Relaxed surfaces of LuCu2Ni3 (R3m)

Miller indices refer to the conventional cell with roughly a = 4.8 Å, c = 11.8 Å. A slab's termination, or an adsorbate's site, needn't be the most stable one. Unless it was free, the lattice is the bulk crystal's, which may come from another functional.

A (0001) slab (8 Cu, 4 Lu and 12 Ni atoms), relaxed in r2SCAN with the first 8 atoms held:
24
Lattice="4.7895 0 0 -2.3948 4.1478 0 0 0 29.4392" pbc="T T F"
Cu 0 0 12.024
Lu 2.395 1.383 12.536
Ni 0 1.393 13.995
Ni -1.188 3.451 13.995
Ni 1.188 3.451 13.995
Cu 2.395 1.383 15.444
Cu 0 2.765 15.936
Lu 0 0 16.448
Cu 0 0 8.024
Cu 2.395 1.383 8.042
Lu 0 2.765 8.629
Ni 1.197 0.691 10.07
Ni 3.593 0.691 10.07
Ni 2.395 2.766 10.07
Cu 0 2.765 11.478
Ni 2.395 0.009 17.908
Ni 1.205 2.069 17.908
Ni 3.584 2.069 17.908
Cu 0 0 19.419
Cu 2.395 1.383 19.838
Lu 0 2.765 20.374
Ni 1.183 0.683 21.75
Ni 3.606 0.683 21.75
Ni 2.395 2.782 21.75

A (0001) slab (16 Cu, 8 Lu and 24 Ni atoms), relaxed in r2SCAN with the first 22 atoms held:
48
Lattice="4.7895 0 0 0 8.2957 0 0 0 30.8883" pbc="T T F"
Cu 0 0 12.024
Cu 2.395 4.148 12.024
Lu 2.395 1.383 12.536
Lu 0 5.53 12.536
Ni 0 1.393 13.995
Ni 1.188 3.451 13.995
Ni 3.601 3.451 13.995
Ni 2.395 5.541 13.995
Ni 1.206 7.599 13.995
Ni 3.583 7.599 13.995
Cu 2.395 1.383 15.444
Cu 0 5.53 15.444
Cu 0 2.765 15.936
Cu 2.395 6.913 15.936
Lu 0 0 16.448
Lu 2.395 4.148 16.448
Ni 2.395 0.01 17.907
Ni 1.206 2.069 17.907
Ni 3.583 2.069 17.907
Ni 0 4.158 17.907
Ni 1.188 6.217 17.907
Ni 3.601 6.217 17.907
Cu 0 8.284 8.036
Cu 2.395 1.245 8.067
Cu 0 5.642 8.091
Lu 0 2.806 8.643
Lu 2.395 6.845 8.693
Ni 1.193 0.699 10.074
Ni 3.597 0.699 10.074
Ni 2.395 2.759 10.052
Ni 1.189 4.814 10.075
Ni 3.601 4.814 10.075
Ni 0 6.905 10.105
Cu 0 2.749 11.509
Cu 2.395 6.929 11.534
Cu 0 0.02 19.395
Cu 2.395 4.12 19.411
Cu 2.395 1.383 19.857
Cu 0 5.526 19.874
Lu 2.395 6.903 20.247
Lu 0 2.76 20.402
Ni 1.201 0.609 21.788
Ni 3.589 0.609 21.788
Ni 2.395 2.775 21.772
Ni 1.233 4.872 21.811
Ni 3.557 4.872 21.811
Ni 0 6.899 21.906
Cu 2.395 6.901 22.823

A (10-11) slab (8 Cu, 4 Lu and 12 Ni atoms), relaxed in r2SCAN with the first 8 atoms held:
24
Lattice="4.7907 0 0 -2.3965 4.1482 0 0 0 29.4157" pbc="T T F"
Ni -0.014 2.773 12.004
Lu 2.391 1.385 12.5
Ni -0.014 1.38 13.974
Cu -1.222 3.47 13.974
Ni 1.192 3.47 13.974
Cu 2.369 1.398 15.442
Ni 4.777 0.008 15.915
Lu -0.005 2.768 16.411
Cu -0.028 2.781 7.973
Ni 2.412 1.373 8.073
Lu 4.781 0.006 8.527
Ni 2.381 0.007 10.056
Cu 1.181 2.084 10.061
Ni 3.579 2.083 10.056
Cu 4.767 0.014 11.459
Ni 1.189 0.704 17.896
Cu 3.567 0.706 17.885
Ni 2.38 2.767 17.896
Cu 0.002 2.764 19.353
Ni 2.395 1.383 19.83
Lu -2.371 4.133 20.324
Ni -1.157 2.064 21.693
Ni 0.028 4.118 21.693
Cu 1.223 2.059 21.836

A (01-12) slab (20 Cu, 10 Lu and 30 Ni atoms), relaxed in r2SCAN with the first 34 atoms held:
60
Lattice="6.7742 0 0 -0.0017 6.7742 0 0 0 32.1756" pbc="T T F"
Ni 4.22 0.848 11.868
Ni 5.926 2.554 11.868
Ni 0.832 4.235 11.868
Ni 2.538 5.941 11.868
Lu 0 0 12.716
Lu 3.386 3.388 12.716
Ni 2.539 0.848 13.549
Cu 0.832 2.554 13.549
Ni 5.926 4.235 13.549
Cu 4.219 5.941 13.549
Cu 5.065 1.709 14.394
Cu 1.677 5.096 14.394
Ni 0.834 0.847 15.256
Ni 2.539 2.553 15.256
Ni 4.22 4.234 15.256
Ni 5.926 5.94 15.256
Lu 3.388 0 16.103
Lu 0 3.387 16.103
Ni 5.927 0.847 16.937
Cu 4.22 2.553 16.936
Ni 2.539 4.234 16.937
Cu 0.832 5.94 16.936
Cu 1.679 1.708 17.781
Cu 5.065 5.095 17.781
Ni 4.222 0.846 18.643
Ni 5.927 2.552 18.643
Ni 0.834 4.233 18.643
Ni 2.539 5.94 18.643
Lu 3.388 3.386 19.49
Lu 0 6.773 19.49
Ni 2.541 0.846 20.324
Cu 0.834 2.552 20.323
Ni 5.927 4.233 20.324
Cu 4.22 5.94 20.323
Cu 1.681 5.092 8.011
Ni 0.949 0.783 8.524
Ni 2.391 2.664 8.507
Ni 4.109 4.383 8.507
Ni 5.99 5.825 8.524
Lu 3.449 0.069 9.323
Lu 6.705 3.325 9.323
Cu 4.194 2.58 10.146
Ni 5.949 0.825 10.167
Ni 2.537 4.236 10.21
Cu 0.839 5.933 10.202
Cu 1.681 1.71 10.979
Cu 5.063 5.092 10.979
Cu 5.059 1.698 21.185
Cu 1.688 5.102 21.184
Ni 0.835 0.847 22.008
Ni 2.54 2.551 22.009
Ni 4.176 4.218 22.027
Ni 5.942 5.984 22.027
Lu 6.663 3.498 22.858
Lu 3.451 6.709 22.884
Ni 5.98 1.017 23.646
Ni 2.369 4.181 23.646
Cu 4.105 2.496 23.773
Cu 0.89 6.055 23.772
Cu 1.643 1.744 24.162

A (11-20) slab (20 Cu, 10 Lu and 30 Ni atoms), relaxed in r2SCAN:
60
Lattice="8.2984 0 0 2.7643 7.8216 0 0 0 27.2316" pbc="T T F"
Ni 2.289 1.518 7.792
Ni 5.998 1.47 7.819
Cu 8.266 1.408 8.688
Lu 1.396 3.941 8.801
Cu 5.442 5.26 8.802
Ni 6.862 3.378 8.919
Ni 4.144 7.334 8.874
Lu 6.912 7.724 8.861
Cu 4.19 2.845 8.964
Cu 9.726 6.996 9.058
Ni 3.404 5.401 9.928
Ni 7.614 5.359 9.937
Ni 2.04 1.471 10.046
Ni 6.252 1.463 10.079
Cu 4.115 1.479 11.235
Cu 8.293 2.974 11.169
Ni 2.732 3.431 11.166
Lu 5.527 3.927 11.244
Cu 9.644 5.403 11.184
Cu 5.514 6.871 11.242
Ni 8.255 7.328 11.224
Lu 0.025 0.037 11.273
Ni 2.069 1.509 12.436
Ni 3.448 5.393 12.38
Ni 7.585 5.394 12.378
Ni 6.199 1.471 12.472
Lu 4.137 0.018 13.64
Cu 8.268 1.502 13.638
Cu 4.103 2.949 13.62
Ni 6.895 3.43 13.613
Lu 9.669 3.928 13.591
Cu 5.501 5.413 13.594
Cu 9.635 6.86 13.611
Ni 4.128 7.341 13.618
Ni 3.432 5.381 14.759
Ni 7.6 5.42 14.796
Ni 2.054 1.483 14.853
Ni 6.215 1.483 14.851
Lu 8.294 0.016 15.987
Cu 4.113 1.492 16.048
Cu 8.281 2.96 15.99
Ni 2.723 3.417 16.008
Lu 5.556 3.948 15.959
Cu 9.646 5.39 15.996
Cu 5.526 6.884 16.063
Ni 8.263 7.341 16.065
Ni 3.485 5.374 17.153
Ni 7.571 5.381 17.185
Ni 2.082 1.448 17.295
Ni 6.171 1.49 17.304
Cu 4.194 3.085 18.174
Cu 9.722 6.756 18.267
Ni 4.095 7.289 18.313
Lu 4.163 0.03 18.43
Cu 8.209 1.349 18.43
Ni 6.911 3.423 18.357
Lu 1.38 3.813 18.37
Cu 5.499 5.319 18.544
Ni 3.23 5.381 19.412
Ni 7.821 5.429 19.439

A (10-14) slab (10 Cu, 5 Lu and 15 Ni atoms), relaxed in r2SCAN with the first 12 atoms held:
30
Lattice="4.7895 0 0 0 6.7742 0 0 0 26.0396" pbc="T T F"
Cu 0 1.676 11.234
Lu 2.395 3.384 11.212
Ni 1.206 5.924 11.222
Ni 3.583 5.924 11.222
Ni 2.395 0.83 12.411
Cu 0 4.217 12.429
Ni 1.188 2.536 13.617
Ni 3.601 2.536 13.617
Cu 2.395 5.062 13.629
Lu 0 6.77 13.608
Cu 2.395 0.829 14.824
Ni 0 4.217 14.806
Cu 0 4.287 7.662
Ni 2.395 0.644 7.755
Ni 1.223 2.551 8.802
Ni 3.567 2.551 8.802
Cu 2.395 4.969 8.794
Lu 0 0.009 8.873
Ni 0 4.214 9.982
Cu 2.395 0.851 10.057
Lu 2.395 3.357 15.932
Cu 0 1.691 16.017
Ni 1.199 5.945 16.028
Ni 3.59 5.945 16.028
Ni 2.395 0.797 17.293
Cu 0 4.283 17.283
Cu 2.395 4.997 18.057
Ni 1.222 2.575 18.274
Ni 3.568 2.575 18.274
Lu 0 0.076 18.352

A (02-21) slab (10 Cu, 5 Lu and 15 Ni atoms), relaxed in r2SCAN with the first 11 atoms held:
30
Lattice="4.7895 0 0 -2.3948 7.9454 0 0 0 24.6851" pbc="T T F"
Ni 0 0.713 10.676
Ni -1.206 4.683 10.691
Ni 1.206 4.683 10.691
Cu 2.395 2.138 10.938
Cu 2.395 6.475 11.705
Lu 0 2.886 12.474
Ni 1.206 0.349 12.733
Ni 3.583 0.349 12.733
Ni 2.395 4.325 12.718
Cu 0 5.75 12.981
Cu 2.395 2.141 13.747
Cu 0 7.198 7.695
Lu 2.395 3.668 8.432
Ni 1.209 1.042 8.695
Ni 3.58 1.042 8.695
Ni 0 5.138 8.708
Cu 2.395 6.631 8.888
Cu 0 2.871 9.629
Lu 0 7.233 10.461
Lu 2.395 6.511 14.473
Ni -1.186 3.955 14.792
Ni 1.186 3.955 14.792
Ni 0 7.929 14.758
Cu 0 1.436 15.086
Cu 0 5.717 16.003
Lu 2.395 2.123 16.559
Ni -1.246 7.607 16.714
Ni 1.246 7.607 16.714
Ni 0 3.49 16.765
Cu 2.395 5.076 16.775

A (01-15) slab (12 Cu, 6 Lu and 18 Ni atoms), relaxed in r2SCAN with the first 12 atoms held:
36
Lattice="4.7895 0 0 2.3948 7.9432 0 0 0 26.7188" pbc="T T F"
Lu 2.395 0.722 11.706
Cu 2.395 7.209 11.941
Ni 1.188 3.241 11.956
Ni 3.601 3.241 11.956
Cu 4.79 5.764 12.194
Ni 4.79 1.449 12.97
Lu 2.395 5.055 13.748
Cu 4.79 3.599 13.983
Ni 3.601 7.574 13.999
Ni 5.978 7.574 13.999
Cu 2.395 2.154 14.237
Ni 4.79 5.782 15.013
Lu 4.79 0.102 7.671
Cu 4.79 6.326 7.843
Ni 1.177 2.671 7.909
Ni 3.613 2.671 7.909
Cu 2.395 5.051 8.343
Ni 2.395 0.772 8.778
Lu 4.79 4.333 9.748
Ni 3.575 6.894 9.835
Ni 6.004 6.894 9.835
Cu 2.395 2.869 9.908
Cu 4.79 1.448 10.148
Ni 2.395 5.085 10.928
Lu 4.79 1.423 15.706
Cu 2.395 0 16.025
Ni 1.205 3.968 16.085
Ni 3.584 3.968 16.085
Cu 2.395 6.506 16.3
Ni 2.395 2.188 17.133
Lu 4.79 5.787 17.817
Ni 1.159 0.41 18.013
Ni 3.63 0.41 18.013
Cu 4.79 2.78 18.007
Cu 2.395 4.279 18.178
Ni 2.395 6.522 18.886

A (11-23) slab (12 Cu, 6 Lu and 18 Ni atoms), relaxed in r2SCAN with the first 12 atoms held:
36
Lattice="4.7907 0 0 -2.3965 7.9427 0 0 0 26.7382" pbc="T T F"
Cu -2.374 7.936 11.705
Ni 2.406 1.436 11.977
Ni -1.197 5.41 11.962
Cu 1.217 5.409 11.962
Lu 0.001 2.888 12.229
Ni 0.009 7.228 12.991
Cu 2.417 3.604 13.747
Cu 1.217 1.077 14.004
Ni 3.594 1.077 14.004
Ni 0.009 5.046 14.02
Lu 2.395 6.498 14.272
Ni 0.009 2.896 15.033
Cu 2.363 0.68 7.927
Ni 0.036 2.208 7.923
Cu -1.161 6.187 7.872
Ni 1.154 6.141 7.979
Lu 2.361 3.64 8.175
Ni 4.778 0.036 8.782
Cu -0.022 4.315 9.625
Ni 1.186 1.806 9.917
Cu 3.601 1.8 9.906
Ni 2.406 5.779 9.914
Lu -0.013 7.2 10.241
Ni 2.406 3.622 10.937
Cu 0.02 7.197 15.825
Ni 0.018 0.687 16.063
Cu -1.183 4.717 16.056
Ni 1.174 4.72 16.078
Lu 2.42 2.163 16.271
Ni 2.4 6.518 17.151
Cu 0.04 2.817 17.792
Ni 1.299 0.388 18.002
Ni 2.377 4.269 18.044
Cu 3.693 0.453 18.171
Lu 0.016 5.766 18.348
Ni 2.343 2.222 18.937

A (10-17) slab (14 Cu, 7 Lu and 21 Ni atoms), relaxed in r2SCAN with the first 16 atoms held:
42
Lattice="4.7895 0 0 -2.3948 10.439 0 0 0 25.9229" pbc="T T F"
Cu 0 2.186 10.944
Cu 0 4.934 11.524
Ni -1.188 10.164 11.512
Ni 1.188 10.164 11.512
Lu 0 7.69 12.085
Ni 2.395 1.633 12.283
Cu 2.395 6.032 12.498
Ni 1.188 3.571 13.066
Ni 3.601 3.571 13.066
Cu 2.395 8.78 13.078
Lu 0 1.096 13.64
Ni 0 5.479 13.838
Cu 0 9.877 14.052
Cu 2.395 2.186 14.633
Ni -1.206 7.416 14.621
Ni 1.206 7.416 14.621
Ni 2.395 0.467 7.774
Cu 2.395 4.84 8.241
Cu 2.395 7.681 8.364
Ni 1.207 2.508 8.466
Ni 3.583 2.508 8.466
Lu 0 0.003 9.017
Ni 0 4.374 9.148
Cu 0 8.705 9.387
Ni -1.183 6.324 9.877
Ni 1.183 6.324 9.877
Cu 2.395 1.1 9.991
Lu 2.395 3.821 10.629
Ni 2.395 8.22 10.677
Lu 2.395 4.942 15.148
Ni 2.395 9.331 15.414
Cu 0 3.338 15.542
Ni 1.197 0.854 16.218
Ni 3.593 0.854 16.218
Cu 0 6.084 16.227
Lu 0 8.811 16.708
Ni 2.395 2.812 16.94
Cu 2.395 7.103 16.9
Ni 1.225 4.705 17.638
Ni 3.564 4.705 17.638
Cu 2.395 9.798 17.73
Lu 0 2.296 18.141

A (21-31) slab (14 Cu, 7 Lu and 21 Ni atoms), relaxed in r2SCAN with the first 16 atoms held:
42
Lattice="4.7907 0 0 2.3989 10.4397 0 0 0 25.9321" pbc="T T F"
Ni 3.591 5.205 11.314
Cu 5.968 5.204 11.314
Ni 4.781 10.435 11.302
Cu 2.372 2.73 11.897
Ni 2.385 7.142 12.096
Lu 4.788 1.097 12.282
Ni 4.779 3.841 12.856
Cu 3.574 9.051 12.868
Ni 5.987 9.051 12.868
Cu 4.768 6.576 13.451
Ni 2.382 0.549 13.65
Lu 2.394 4.943 13.836
Ni 1.194 2.457 14.421
Cu 3.571 2.457 14.422
Ni 2.385 7.687 14.41
Cu 7.165 10.423 15.005
Lu 2.428 10.352 7.794
Cu 3.674 7.801 8.185
Ni 4.811 2.914 8.28
Ni 6.032 7.933 8.318
Cu 4.793 5.52 9
Ni 4.789 9.805 8.985
Lu 2.401 3.881 9.142
Ni 1.158 1.329 9.736
Cu 3.542 1.365 9.734
Ni 2.402 6.565 9.731
Cu 2.376 9.31 10.403
Ni 4.787 3.284 10.543
Lu 4.79 7.697 10.772
Ni 4.796 4.415 15.205
Lu 4.802 8.802 15.308
Ni 2.394 1.079 15.949
Ni 3.606 6.309 16.021
Cu 6.025 6.267 16.143
Cu 2.416 3.923 16.564
Ni 2.412 8.277 16.745
Lu 4.83 2.208 16.923
Ni 5.989 10.144 17.447
Ni 4.67 4.826 17.48
Cu 3.629 10.119 17.594
Cu 4.782 7.788 17.712
Ni 2.465 1.788 18.113
